Relaxed crystal structures

LuOs2B2 (Fdd2), no spin, relaxed in r2SCAN:
{"group": "Fdd2", "cell": {"a": 8.766, "b": 9.48, "c": 6.807}, "sites": [["Lu", "8a", 0, 0, 0], ["Os", "16b", 0.0137, 0.1411, 0.5165], ["B", "16b", 0.0542, 0.2427, 0.7743]]}

LiOsB (Fdd2), no spin, relaxed in r2SCAN:
{"group": "Fdd2", "cell": {"a": 8.77, "b": 10.022, "c": 6.574}, "sites": [["Li", "16b", 0.0911, 0.12, 0], ["Os", "16b", 0.0197, 0.1353, 0.4157], ["B", "16b", 0.0594, 0.239, 0.6785]]}

CaOs2B2 (Fdd2), relaxed in r2SCAN:
{"group": "Fdd2", "cell": {"a": 8.981, "b": 9.847, "c": 6.605}, "sites": [["Ca", "8a", 0, 0, 0], ["Os", "16b", 0.0165, 0.1354, 0.5252], ["B", "16b", 0.059, 0.2424, 0.785]]}
